Relaxed surfaces of La29Se3As24Te4 (C2/m)

Miller indices refer to the conventional cell with roughly a = 79.1 Å, b = 4.4 Å, c = 10.7 Å, beta = 95.0°. A slab's termination, or an adsorbate's site, needn't be the most stable one. Unless it was free, the lattice is the bulk crystal's, which may come from another functional.

A (912) slab (96 As, 116 La, 12 Se and 16 Te atoms), relaxed in r2SCAN+rVV10:
240
Lattice="13.8707 0 0 -4.0652 42.8366 0 0 0 25.2353" pbc="T T F"
Te 1.265 31.739 7.148
Se -1.484 37.151 7.377
Te 4.36 40.056 7.703
Te 0.165 41.456 7.706
La -2.656 39.91 7.809
As 9.829 1.4 7.949
As 5.633 2.804 7.945
La 2.692 28.947 7.908
Te 5.59 30.404 7.876
Se 7.162 34.54 7.925
As 8.416 38.63 7.936
As -3.932 42.786 7.923
La 7.08 0.172 7.968
La 2.816 1.507 7.999
La 12.577 2.809 8.012
As 1.455 4.187 7.956
La 8.417 4.207 8.029
As 11.182 5.532 7.969
La 4.239 5.586 8.03
As 7.012 6.923 7.978
La 0.067 6.954 8.038
As 2.841 8.307 7.986
La 9.779 8.318 8.047
As 12.544 9.685 7.995
As 8.381 11.059 8.004
As 4.215 12.44 8.013
As 0.048 13.819 8.021
As 9.752 15.198 8.03
As 5.587 16.576 8.039
As 1.422 17.954 8.047
As 9.707 28.974 8.014
La -1.414 30.344 7.991
La 0.115 34.651 8.03
La 9.839 35.897 7.98
La 5.561 37.111 7.991
La 7.217 41.509 8.004
La 5.613 9.694 8.056
La 1.445 11.07 8.063
La 11.148 12.443 8.072
La 6.984 13.815 8.08
La 2.818 15.19 8.089
La -1.348 16.563 8.098
La 8.356 17.938 8.107
La 4.191 19.31 8.116
As 11.128 19.328 8.058
La 0.025 20.684 8.125
As 6.957 20.714 8.062
La 9.734 22.047 8.139
As 2.795 22.089 8.074
La 5.558 23.427 8.133
As -1.37 23.464 8.079
La 1.401 24.798 8.135
As 8.344 24.815 8.093
La 11.096 26.163 8.129
As 4.152 26.251 8.051
La 6.978 27.491 8.134
As -0.003 27.579 8.052
La 8.506 31.766 8.078
As -2.677 33.163 8.123
Se 2.913 35.779 8.113
Se 9.681 35.881 10.897
La 8.385 38.596 10.922
Te -2.551 39.906 10.944
La 0.077 0.05 10.994
As 2.861 1.376 10.991
La 9.814 1.408 11.012
La 5.635 2.803 11.015
As 12.575 2.762 11.006
As 8.409 4.141 11.021
La 1.466 4.179 11.029
As 4.237 5.529 11.024
La 11.174 5.544 11.033
As 0.071 6.91 11.036
La 7.01 6.919 11.041
La 2.841 8.298 11.048
As 9.778 8.285 11.044
La -0.044 27.524 11.048
Se 0.103 34.497 10.996
La 7.002 34.497 11.002
La 2.854 35.727 11.001
As 5.619 37.237 10.976
Te 1.517 38.623 10.958
La 4.354 40.083 11.01
As 7.135 41.413 11.006
La 0.249 41.524 10.99
As 2.979 42.829 10.954
As 5.612 9.663 11.053
La 12.545 9.673 11.057
As 1.445 11.044 11.061
La 8.381 11.046 11.065
La 4.215 12.421 11.073
As 11.149 12.422 11.07
La 0.048 13.797 11.081
As 6.984 13.798 11.079
As 2.818 15.176 11.088
La 9.753 15.173 11.09
La 5.587 16.547 11.098
As -1.348 16.554 11.097
La 1.422 17.92 11.106
As 8.356 17.934 11.106
As 4.19 19.313 11.116
La 11.126 19.296 11.117
As 0.025 20.691 11.125
La 6.96 20.673 11.124
La 2.794 22.046 11.13
As 9.728 22.073 11.14
La -1.372 23.42 11.141
As 5.563 23.454 11.135
As 1.405 24.845 11.149
La 4.192 26.166 11.122
As 6.936 27.626 11.14
La 9.725 28.966 11.085
Te 2.752 29.149 11.064
Te -1.277 30.448 11.124
La 5.68 30.447 11.127
As 8.43 31.802 11.067
La -2.673 33.303 11.135
La 8.329 24.797 11.151
As 11.095 26.207 11.155
Se 4.358 33.125 11.254
Se 6.94 34.533 13.981
La 7.035 0.025 14.084
La 2.865 1.402 14.094
As 9.8 1.368 14.1
As 5.635 2.749 14.095
La 12.57 2.776 14.106
As 1.468 4.131 14.11
La 8.404 4.149 14.111
La 4.238 5.526 14.118
As 11.174 5.509 14.12
La 0.071 6.902 14.129
As 7.008 6.888 14.13
As 2.841 8.268 14.138
La 9.776 8.275 14.137
La 5.611 9.649 14.146
As 12.545 9.646 14.148
La 0.101 34.356 14.101
Te -1.295 37.211 14.111
La 5.619 37.211 14.108
As 4.362 40.032 14.095
As 0.204 41.451 14.08
La 7.106 41.493 14.113
As -3.977 42.813 14.086
La 1.445 11.025 14.154
As 8.38 11.024 14.156
As 4.215 12.4 14.165
La 11.149 12.401 14.163
As 0.048 13.778 14.174
La 6.983 13.776 14.171
La 2.818 15.149 14.178
As 9.752 15.159 14.182
La -1.348 16.524 14.187
As 5.586 16.537 14.192
As 1.422 17.912 14.2
La 8.354 17.903 14.194
La 4.189 19.278 14.203
As 11.126 19.293 14.211
La 0.027 20.643 14.207
As 6.954 20.681 14.215
La 9.729 22.019 14.221
As 2.789 22.06 14.229
As -1.368 23.447 14.244
La 5.549 23.414 14.223
La 1.415 24.772 14.241
La 11.05 26.135 14.245
As 4.163 26.246 14.23
La 6.945 27.576 14.225
La 8.444 31.931 14.234
Se -2.675 33.162 14.239
La 4.296 33.162 14.233
As 2.869 35.857 14.169
Te 8.546 38.51 14.171
La 1.574 38.692 14.15
La -2.528 40.134 14.188
As 8.319 24.829 14.281
Te -0.022 27.753 14.292
Te 9.781 29.036 14.277
La 2.913 29.063 14.313
As 5.68 30.421 14.259
Se 1.618 31.777 14.339
La 0.092 0.024 17.1
As 7.02 0.007 17.142
La 9.806 1.395 17.103
La 5.629 2.775 17.096
La 1.468 4.138 17.11
La 11.172 5.512 17.12
La 7.008 6.884 17.128
La 2.841 8.259 17.137
La 12.545 9.632 17.147
Se 8.386 31.88 17.122
As 0.105 34.496 17.112
La 4.32 40.167 17.101
La 0.202 41.495 17.106
As 2.863 1.359 17.157
As 12.569 2.733 17.162
As 8.406 4.108 17.173
As 4.236 5.494 17.178
As 0.071 6.868 17.188
As 9.777 8.246 17.196
As 5.612 9.624 17.206
As 1.445 11.003 17.214
La 8.379 11.007 17.155
La 4.215 12.379 17.164
As 11.149 12.382 17.223
La 0.048 13.752 17.172
As 6.982 13.763 17.231
As 2.82 15.137 17.24
La 9.751 15.128 17.18
As -1.348 16.515 17.249
La 5.585 16.505 17.188
La 1.426 17.868 17.197
La 11.124 19.236 17.205
La 6.947 20.615 17.206
La 2.787 22.013 17.224
La -1.323 23.315 17.236
La 4.081 26.15 17.231
La 5.737 30.548 17.244
La -2.688 33.008 17.206
La 2.793 35.893 17.157
La -1.158 37.315 17.244
As 1.591 38.685 17.221
As -2.569 40.079 17.184
As 7.146 41.407 17.184
As 8.352 17.899 17.257
As 4.182 19.29 17.267
As 0.038 20.635 17.279
As 9.73 22.018 17.29
As 5.534 23.422 17.287
La 8.284 24.65 17.268
As 1.36 24.873 17.313
As 2.882 29.028 17.3
La 1.459 31.762 17.255
Se 4.136 33.118 17.31
La 8.607 38.711 17.327
La 0.083 27.748 17.426
Te 5.708 37.254 17.359
Te 11.133 26.203 17.529
Te 6.939 27.603 17.532
Se -1.088 30.508 17.858
Te 10.034 35.92 18.087

A (11 0 -1) slab (96 As, 116 La, 12 Se and 16 Te atoms), relaxed in r2SCAN+rVV10 with the first 60 atoms held:
240
Lattice="4.3857 0 0 0 136.0315 0 0 0 28.1642" pbc="T T F"
La 2.193 41.644 13.904
Te 0 48.365 13.9
As 0 0.089 14.03
La 2.193 2.278 14.039
As 0 4.459 14.033
La 2.193 6.642 14.031
As 0 8.828 14.033
La 2.193 11.005 14.023
As 0 13.198 14.034
La 2.193 15.368 14.017
As 0 17.567 14.038
La 2.193 19.727 14.006
As 0 21.936 14.033
La 2.193 24.085 14.015
As 0 26.293 14.047
La 2.193 28.384 13.994
Se 0 39.559 14.033
As 0 43.88 14.006
La 2.193 46.029 13.989
As 0 52.825 14.018
As 0 57.182 14.033
As 0 61.551 14.028
La 2.193 63.751 14.048
As 0 65.92 14.031
La 2.193 68.113 14.043
As 0 70.29 14.032
La 2.193 72.476 14.034
As 0 74.659 14.033
La 2.193 76.84 14.027
As 0 79.029 14.035
La 2.193 81.203 14.019
As 0 83.399 14.036
La 2.193 85.568 14.009
As 0 87.769 14.045
La 2.193 89.929 14.002
As 0 92.147 14.046
La 2.193 94.32 13.972
La 2.193 98.683 14.043
Se 0 105.532 13.999
La 2.193 107.575 14.033
Te 0 114.137 13.99
La 2.193 116.467 14.023
As 0 118.633 13.982
As 0 123.002 14.019
As 0 127.381 14.021
As 0 131.751 14.03
La 2.193 133.946 14.047
La 2.193 33.09 14.077
As 0 35.238 14.06
La 2.193 50.734 14.072
La 2.193 55.034 14.05
La 2.193 59.391 14.06
As 0 96.517 14.083
Te 0 101.013 14.076
Se 0 109.618 14.067
La 2.193 120.829 14.094
La 2.193 125.221 14.064
La 2.193 129.582 14.056
Te 0 30.753 14.165
La 2.193 37.474 14.162
Se 0 114.304 7.922
La 2.193 116.285 7.879
Se 0 118.263 7.954
Te 2.193 103.159 10.386
Se 2.193 111.804 10.819
La 0 114.02 10.778
La 0 118.437 10.821
Te 2.193 120.88 10.77
Te 2.193 50.774 10.916
As 2.193 116.266 10.926
La 0 0.111 11.035
As 2.193 2.286 10.981
La 0 4.465 11.032
As 2.193 6.651 10.977
La 0 8.826 11.029
As 2.193 11.019 10.972
La 0 13.192 11.026
As 2.193 15.387 10.969
La 0 17.558 11.026
As 2.193 19.754 10.962
La 0 21.92 11.035
As 2.193 24.128 10.963
La 0 26.273 11.029
As 2.193 28.503 10.977
La 0 30.672 10.98
La 0 35.033 11.027
Te 2.193 37.233 11
La 0 43.917 10.964
La 0 52.994 10.981
As 2.193 55.168 11.011
La 0 57.285 11.035
As 2.193 59.456 11.004
La 0 61.603 11.034
As 2.193 63.784 10.993
La 0 65.945 11.034
As 2.193 68.133 10.987
La 0 70.299 11.032
As 2.193 72.492 10.98
La 0 74.659 11.03
As 2.193 76.858 10.973
La 0 79.022 11.029
As 2.193 81.228 10.966
La 0 83.387 11.027
As 2.193 85.604 10.959
La 0 87.754 11.029
As 2.193 89.984 10.958
La 0 92.123 11.036
As 2.193 94.372 10.961
La 0 96.495 11.05
As 2.193 98.734 10.975
La 0 100.811 10.975
As 2.193 107.582 10.994
As 2.193 125.285 10.971
La 0 127.495 11.042
As 2.193 129.61 10.983
La 0 131.803 11.041
As 2.193 133.958 10.985
As 2.193 32.814 11.067
Se 2.193 41.939 11.062
Se 2.193 45.878 11.126
La 0 105.463 11.106
La 0 123.253 11.053
La 0 109.785 11.157
Te 2.193 112.007 17
La 0 0.088 17.127
As 2.193 2.266 17.129
La 0 4.448 17.123
As 2.193 6.63 17.124
La 0 8.805 17.116
As 2.193 10.994 17.12
La 0 13.161 17.106
As 2.193 15.365 17.123
La 0 17.524 17.089
La 0 21.925 17.08
La 0 26.289 17.114
Se 2.193 33.075 17.135
La 0 35.154 17.11
La 0 44.006 17.089
La 0 52.815 17.137
As 2.193 54.982 17.148
La 0 57.182 17.13
As 2.193 59.358 17.146
La 0 61.549 17.131
As 2.193 63.727 17.138
La 0 65.912 17.129
As 2.193 68.091 17.132
La 0 70.272 17.125
As 2.193 72.451 17.125
La 0 74.627 17.121
As 2.193 76.808 17.118
La 0 78.977 17.117
As 2.193 81.161 17.109
La 0 83.323 17.11
As 2.193 85.518 17.1
La 0 87.667 17.118
As 2.193 89.901 17.129
La 0 96.787 17.052
As 2.193 98.875 17.14
La 0 105.242 17.134
As 2.193 107.497 17.107
La 0 109.664 17.093
La 0 114.376 17.143
As 2.193 116.477 17.125
La 0 118.677 17.112
As 2.193 120.841 17.125
La 0 123.036 17.141
As 2.193 125.201 17.128
La 0 127.396 17.133
As 2.193 129.566 17.133
La 0 131.758 17.13
As 2.193 133.932 17.132
As 2.193 19.757 17.163
As 2.193 24.125 17.181
Te 2.193 28.685 17.167
Se 2.193 37.204 17.233
Te 2.193 41.638 17.201
As 2.193 46.186 17.152
La 0 48.403 17.181
As 2.193 50.59 17.154
La 0 92.005 17.207
La 0 101.012 17.151
Se 2.193 103.101 17.25
Te 2.193 94.452 17.294
La 2.193 32.873 20.01
La 2.193 2.261 20.128
La 2.193 6.615 20.123
La 2.193 10.956 20.115
La 2.193 15.272 20.104
La 2.193 19.526 20.104
La 2.193 24.374 20.12
La 2.193 37.21 20.124
La 2.193 46.229 20.138
La 2.193 54.992 20.14
La 2.193 59.358 20.139
La 2.193 63.723 20.136
La 2.193 68.083 20.132
La 2.193 72.436 20.128
La 2.193 76.781 20.123
La 2.193 81.111 20.117
La 2.193 85.418 20.112
La 2.193 107.746 20.137
As 0 109.934 20.114
La 2.193 116.49 20.13
La 2.193 120.844 20.126
La 2.193 125.208 20.133
La 2.193 129.571 20.133
La 2.193 133.934 20.131
As 0 0.077 20.183
As 0 4.442 20.181
As 0 8.803 20.178
As 0 13.157 20.178
As 0 17.5 20.199
As 0 26.467 20.247
La 2.193 28.603 20.208
As 0 35.045 20.179
La 2.193 41.906 20.24
As 0 43.983 20.221
As 0 48.378 20.213
La 2.193 50.617 20.153
As 0 52.768 20.193
As 0 57.152 20.192
As 0 61.529 20.189
As 0 65.898 20.186
As 0 70.26 20.182
As 0 74.613 20.177
As 0 78.954 20.172
As 0 83.274 20.163
As 0 87.558 20.16
La 2.193 89.695 20.179
La 2.193 112.097 20.181
As 0 114.258 20.179
As 0 118.635 20.171
As 0 123.003 20.187
As 0 127.371 20.185
As 0 131.74 20.185
Te 0 91.948 20.338
Te 0 105.51 20.271
Te 0 21.967 20.494
Se 0 30.774 20.567
Te 0 39.493 20.858

A (712) slab (96 As, 116 La, 12 Se and 16 Te atoms), relaxed in r2SCAN+rVV10 with the first 86 atoms held:
240
Lattice="13.8707 0 0 -6.8385 41.5667 0 0 0 28.5009" pbc="T T F"
La -1.333 25.159 12.031
As 5.561 25.222 12.018
La 2.789 23.81 12.113
As 9.74 23.855 12.143
La 6.967 22.428 12.232
As 0.032 22.465 12.246
La -2.742 21.057 12.341
As 4.192 21.101 12.356
La 1.427 19.689 12.457
As 8.359 19.72 12.465
As -1.347 18.344 12.575
La 5.587 18.322 12.566
As 2.818 16.968 12.685
La 9.754 16.95 12.679
La 0.046 15.58 12.789
As 6.981 15.594 12.794
La 4.211 14.211 12.901
As 11.146 14.218 12.903
As 1.44 12.843 13.013
La 8.375 12.841 13.012
La -1.331 11.47 13.124
As 5.604 11.468 13.122
La 2.832 10.1 13.234
As 9.768 10.093 13.232
As 0.062 8.717 13.341
La 6.997 8.731 13.346
As 4.226 7.343 13.451
La 11.161 7.361 13.457
La 1.456 5.989 13.57
As 8.39 5.967 13.56
La 5.617 4.622 13.679
As 12.555 4.591 13.67
As 2.851 3.21 13.779
La 9.785 3.254 13.794
As 7.011 1.847 13.889
La 0.076 1.883 13.903
La 4.255 0.501 14.022
As 11.174 0.456 13.992
As -5.356 40.656 14.118
La 1.538 40.719 14.105
As -1.191 39.241 14.214
La 0.06 36.417 14.283
Te 7.054 36.452 14.346
Te 2.967 37.768 14.283
La -3.968 37.909 14.333
La 5.779 39.363 14.287
As -2.696 35.071 14.416
La -5.454 33.586 14.497
Se 1.382 33.717 14.458
La -1.284 32.364 14.666
Se 5.651 32.364 14.666
La 2.885 31.141 14.835
As 0.127 29.657 14.916
Se -3.951 31.011 14.874
La 5.523 25.364 15.045
La 1.4 26.818 14.999
Te 8.335 26.959 15.05
La -2.629 28.31 15.049
Te 4.248 28.276 14.986
As -1.378 25.487 15.119
La 9.764 24.008 15.227
As 2.787 24.072 15.215
La 0.015 22.66 15.31
As 6.967 22.705 15.34
As -2.741 21.314 15.443
La 4.194 21.278 15.429
La 8.355 19.907 15.538
As 1.419 19.951 15.553
La -1.347 18.539 15.654
As 5.585 18.57 15.662
La 2.814 17.171 15.763
As 9.75 17.194 15.772
As 0.044 15.817 15.881
La 6.98 15.8 15.875
As 4.208 14.444 15.991
La 11.144 14.43 15.986
La 1.438 13.06 16.098
As 8.373 13.067 16.1
As -1.334 11.693 16.21
La 5.601 11.69 16.209
As 2.83 10.318 16.319
La 9.766 10.32 16.32
La 0.059 8.95 16.431
As 6.995 8.943 16.429
La 4.224 7.58 16.543
As 11.159 7.566 16.538
Se 6.865 35.642 7.507
Te -4.282 30.371 7.634
Te -1.089 38.754 7.787
As 4.496 40.918 7.887
La 5.652 38.353 8.029
La 1.83 39.952 7.951
As 2.897 37.206 8.13
La 4.287 34.523 8.305
La -0.015 35.847 8.257
Se 1.596 33.241 8.385
La -5.396 33.303 8.424
Te 0.036 29.148 8.526
Se -2.662 34.528 8.452
La -2.844 27.681 8.64
La 6.906 29.066 8.614
As 5.647 31.849 8.617
As 4.158 27.719 8.744
La 2.943 30.517 8.671
As 8.331 26.32 8.853
La 5.557 24.93 9.013
As -1.383 25.003 8.963
La 1.434 26.266 8.95
As 2.802 23.58 9.078
La 9.738 23.562 9.143
La 0.02 22.195 9.249
As 6.962 22.227 9.187
As -2.742 20.853 9.299
As 1.419 19.483 9.407
La 4.196 20.819 9.365
As 5.588 18.102 9.519
La 8.357 19.456 9.471
As 9.752 16.733 9.631
La -1.347 18.086 9.582
As 0.046 15.359 9.742
La 2.816 16.718 9.692
La 6.981 15.348 9.802
As 4.21 13.986 9.853
La 11.146 13.979 9.911
La 1.44 12.611 10.021
As 8.375 12.613 9.964
As -1.331 11.243 10.075
La 5.604 11.243 10.13
As 2.834 9.871 10.184
La 9.769 9.875 10.24
As 6.998 8.5 10.297
As 11.167 7.132 10.407
La 0.063 8.51 10.35
As 1.458 5.769 10.52
La 4.229 7.148 10.459
As 5.634 4.394 10.621
La 8.401 5.778 10.567
La 11.227 0.333 10.689
As 9.773 3.044 10.742
La 12.558 4.418 10.671
La 2.865 3.077 10.79
As 0.137 1.697 10.863
La 7.022 1.723 10.91
As 1.583 40.437 10.92
As 4.271 0.328 10.979
La -1.217 39.169 10.993
La 2.854 37.559 11.115
Te -4.069 37.7 11.117
Te 5.823 38.901 11.12
La -5.277 40.661 11.117
Se 4.159 34.832 11.211
As 0.072 36.234 11.227
La -2.726 34.77 11.328
Se -5.456 33.475 11.397
La 1.466 33.492 11.454
La 5.66 32.249 11.607
Te 7.066 29.413 11.733
As 2.874 30.787 11.655
Se -1.188 32.153 11.707
La 8.301 26.508 11.838
La 4.18 27.967 11.804
Te -2.782 28.131 11.779
La 0.123 29.465 11.766
As 1.394 26.636 11.936
La 8.386 6.221 16.636
La 12.556 4.847 16.747
As 1.452 6.207 16.655
La 2.842 3.481 16.85
As 5.618 4.831 16.756
As 9.782 3.458 16.879
La 11.168 0.736 17.025
As 0.086 2.068 16.99
La 7.013 2.114 16.964
As 4.234 0.705 17.105
La -1.2 39.582 17.222
La -5.37 40.903 17.219
As 1.581 40.854 17.155
La 7.146 36.589 17.438
As 5.77 39.443 17.382
As -5.461 33.842 17.49
As -3.989 38.064 17.471
Te 0.201 36.58 17.56
La 3.086 38.055 17.591
Se 2.849 31.253 17.714
La 5.657 32.335 17.657
Se -1.398 32.495 17.75
La -2.759 35.197 17.665
La -4.081 31.149 17.806
La 0.184 29.954 17.884
As -2.654 28.452 18.021
La -1.446 25.595 18.124
La 2.755 24.128 18.22
La 8.413 27.165 18.19
La 7.004 22.808 18.327
As 9.697 24.336 18.295
Te 5.584 25.695 18.349
Te 1.41 27.059 18.313
La -2.75 21.504 18.432
As 0.003 22.904 18.371
Te 4.524 35.259 18.416
La 1.41 20.122 18.535
As 4.195 21.518 18.492
Se 7.252 29.929 18.498
La 5.584 18.754 18.649
As 8.369 20.145 18.602
As -1.356 18.804 18.709
As 2.812 17.425 18.817
La 9.754 17.394 18.76
La 0.042 16.037 18.869
As 6.98 16.049 18.928
La 4.206 14.67 18.978
As 11.145 14.679 19.038
As 1.434 13.314 19.148
La 8.372 13.302 19.089
La -1.335 11.936 19.199
La 2.827 10.575 19.308
As 5.599 11.942 19.258
La 6.993 9.21 19.417
As 9.764 10.568 19.369
La 11.158 7.84 19.525
As 0.056 9.198 19.482
La 1.448 6.479 19.637
As 4.215 7.834 19.592
La 5.608 5.129 19.74
As 8.383 6.469 19.697
La 9.77 3.779 19.845
As 12.55 5.084 19.81
As 2.838 3.716 19.922
La 0.081 2.398 19.951
As 6.976 2.391 20.021
As 11.179 1.029 20.114
La 4.234 1.06 20.06
La 1.555 41.294 20.115
As -1.174 39.844 20.329
La 5.567 40.008 20.308
As -5.425 41.097 20.313
La -3.78 38.593 20.366
As 2.867 38.658 20.504
La 0.27 37.313 20.613
Te -2.509 35.765 20.867

A (712) slab (96 As, 116 La, 12 Se and 16 Te atoms), relaxed in r2SCAN+rVV10 with the first 88 atoms held:
240
Lattice="13.8707 0 0 -6.8385 41.5667 0 0 0 28.258" pbc="T T F"
As 0.035 22.021 11.844
La 6.973 21.99 11.835
La -2.737 20.623 11.944
As 4.2 20.645 11.953
La 1.43 19.251 12.057
As 8.365 19.268 12.063
As -1.342 17.895 12.172
La 5.593 17.881 12.168
As 2.822 16.519 12.282
La 9.758 16.512 12.279
La 0.051 15.142 12.39
As 6.986 15.144 12.391
La 4.216 13.771 12.502
As 11.151 13.769 12.501
As 1.444 12.394 12.61
La 8.379 12.401 12.613
La -1.327 11.032 12.724
As 5.609 11.017 12.72
As 9.772 9.644 12.829
La 2.837 9.662 12.835
As 0.066 8.268 12.939
La 7.003 8.29 12.948
As 4.231 6.892 13.048
La 11.164 6.923 13.057
As 8.398 5.511 13.158
La 1.462 5.555 13.173
As 12.558 4.147 13.268
La 5.623 4.184 13.281
As 2.85 2.757 13.37
La 9.801 2.802 13.401
As 7.03 1.39 13.496
La 0.053 1.453 13.483
As 4.356 41.541 13.592
La 4.293 0.097 13.666
La 5.607 38.718 13.661
Te -1.27 38.753 13.724
Te -5.357 40.069 13.661
La 1.579 40.21 13.711
Se 6.929 36.018 13.836
As 2.851 37.372 13.794
La 0.093 35.887 13.875
Se -2.673 34.664 14.044
La 4.263 34.664 14.044
La -5.438 33.442 14.214
As 5.674 31.957 14.295
Se 1.596 33.311 14.253
La -2.801 27.665 14.423
La 6.947 29.119 14.377
Te 0.011 29.26 14.428
Te -4.076 30.576 14.365
La 2.918 30.611 14.428
As 4.169 27.788 14.497
La 1.44 26.309 14.606
As 8.334 26.372 14.593
As -1.357 25.005 14.718
La 5.562 24.961 14.688
As 2.806 23.615 14.821
La 9.74 23.579 14.807
La 0.031 22.207 14.916
As 6.966 22.252 14.931
La 4.2 20.84 15.032
As -2.738 20.87 15.04
La 8.36 19.472 15.141
As 1.427 19.494 15.15
La -1.344 18.1 15.254
As 5.591 18.118 15.26
La 2.82 16.731 15.364
As 9.755 16.745 15.369
As 0.049 15.368 15.478
La 6.984 15.361 15.476
As 4.213 13.993 15.588
La 11.148 13.991 15.587
La 1.442 12.621 15.699
As 8.377 12.618 15.698
As -1.329 11.244 15.807
La 5.606 11.251 15.809
As 2.835 9.867 15.916
La 9.77 9.881 15.921
La 0.063 8.511 16.032
As 6.999 8.494 16.026
La 4.23 7.14 16.145
As 11.164 7.118 16.135
As 1.458 5.742 16.245
La 8.39 5.772 16.254
As 5.624 4.36 16.354
La 12.559 4.404 16.37
La 2.85 3.033 16.478
As 9.784 2.997 16.464
Te 1.283 32.406 6.785
Te 5.577 31.365 7.913
Se 7.025 35.285 7.872
La 2.755 29.853 8.036
La -1.482 31.19 7.953
La -5.406 32.943 7.986
As -2.526 34.017 7.993
As -4.174 29.918 8.137
La 0.074 34.887 8.063
As 0.026 28.533 8.244
La 6.995 28.536 8.336
La -2.784 27.177 8.408
As 4.172 27.22 8.355
La 1.412 25.809 8.537
As 8.345 25.829 8.48
As -1.363 24.485 8.58
La 5.571 24.459 8.627
As 2.806 23.113 8.69
La 9.74 23.091 8.745
As 6.967 21.75 8.789
As -2.735 20.379 8.901
La 0.033 21.734 8.852
As 1.427 19.014 9.012
La 4.2 20.367 8.962
As 5.592 17.641 9.122
La 8.363 19.002 9.071
As 9.756 16.272 9.232
La -1.343 17.635 9.181
As 0.05 14.902 9.343
La 2.822 16.268 9.29
La 6.986 14.9 9.4
As 4.214 13.531 9.453
La 11.149 13.535 9.51
La 1.443 12.169 9.62
As 8.379 12.158 9.563
As -1.33 10.793 9.673
La 5.608 10.801 9.73
As 2.835 9.423 9.783
La 9.773 9.434 9.84
La 0.061 8.078 9.949
As 7.002 8.05 9.894
As 11.169 6.674 10.002
As 1.447 5.334 10.109
La 4.231 6.717 10.06
As 5.621 3.959 10.219
La 8.403 5.352 10.174
As 9.802 2.582 10.339
La 12.565 3.975 10.277
As 0.105 1.178 10.423
La 2.809 2.669 10.382
Te 1.554 39.974 10.382
Te -2.6 41.358 10.36
La 7.057 1.348 10.486
La -5.445 39.9 10.514
La 7.015 35.906 10.637
La 4.416 41.466 10.581
Se -4.244 37.263 10.665
As 5.604 38.668 10.69
Se 0.166 35.806 10.803
La 2.958 37.168 10.849
La -2.799 34.721 10.941
As -5.437 33.122 11.05
Se 4.276 34.526 11.042
Te -1.264 31.756 11.052
La 5.683 31.826 11.133
La -0.038 28.826 11.208
La -4.152 30.315 11.165
Te 2.774 30.423 11.154
As 6.937 28.94 11.314
As -2.77 27.51 11.411
La 4.209 27.458 11.415
As 1.415 26.144 11.536
La 8.33 26.106 11.512
La -1.362 24.725 11.623
As 5.573 24.753 11.62
La 2.804 23.353 11.735
As 9.737 23.385 11.735
As 0.065 1.628 16.572
La 7.028 1.661 16.571
As 4.254 0.245 16.696
La 11.15 0.303 16.667
As 1.564 40.379 16.774
La 2.847 37.545 16.947
La -1.228 39.067 16.908
La -5.34 40.543 16.873
La -2.669 34.78 17
As 0.083 36.211 17.017
Te 5.75 38.896 16.976
Se -5.388 33.51 17.125
Se 4.14 34.826 17.101
Te -4.19 37.573 17.238
As 2.824 30.679 17.425
La 1.506 33.417 17.375
La 4.127 27.856 17.506
La 0.158 29.293 17.526
La 5.658 32.177 17.527
La 8.305 26.401 17.601
La -1.326 25.072 17.706
As 1.389 26.575 17.681
Te 6.976 29.285 17.665
Se -1.258 32.099 17.661
La 2.806 23.768 17.813
As 5.554 25.174 17.753
Te -2.727 27.981 17.795
La 6.96 22.403 17.914
As 9.748 23.794 17.873
La -2.738 21.035 18.029
As 0.048 22.428 17.985
La 1.432 19.678 18.14
As 4.196 21.083 18.09
La 5.591 18.323 18.249
As 8.362 19.711 18.196
As -1.341 18.338 18.307
As 2.824 16.969 18.417
La 9.755 16.958 18.358
La 0.05 15.591 18.469
As 6.985 15.604 18.527
La 4.214 14.226 18.579
As 11.149 14.233 18.636
As 1.443 12.862 18.747
La 8.377 12.862 18.688
La -1.329 11.495 18.798
La 2.836 10.128 18.907
As 5.607 11.492 18.857
La 7 8.763 19.017
As 9.77 10.123 18.968
La 11.162 7.402 19.126
As 0.064 8.753 19.079
La 1.459 6.038 19.236
As 4.229 7.385 19.19
La 5.624 4.676 19.339
As 8.393 6.013 19.302
As 12.553 4.657 19.412
As 2.856 3.29 19.523
La 9.789 3.313 19.455
As 7.022 1.921 19.621
La 0.077 1.974 19.562
La 7.87 34.987 19.572
La 4.269 0.624 19.681
La 1.548 40.812 19.741
As 11.179 0.546 19.752
As -5.345 40.841 19.848
La -0.001 36.573 19.997
As -1.169 39.39 19.979
As -2.844 35.256 20.13
La 5.776 39.518 20.096
Se 6.291 32.858 20.217
Te 2.92 37.905 20.188
La -3.882 38.241 20.308
La -1.614 32.75 20.387
Se 0.936 33.801 20.397
Te 7.305 37.267 21.687
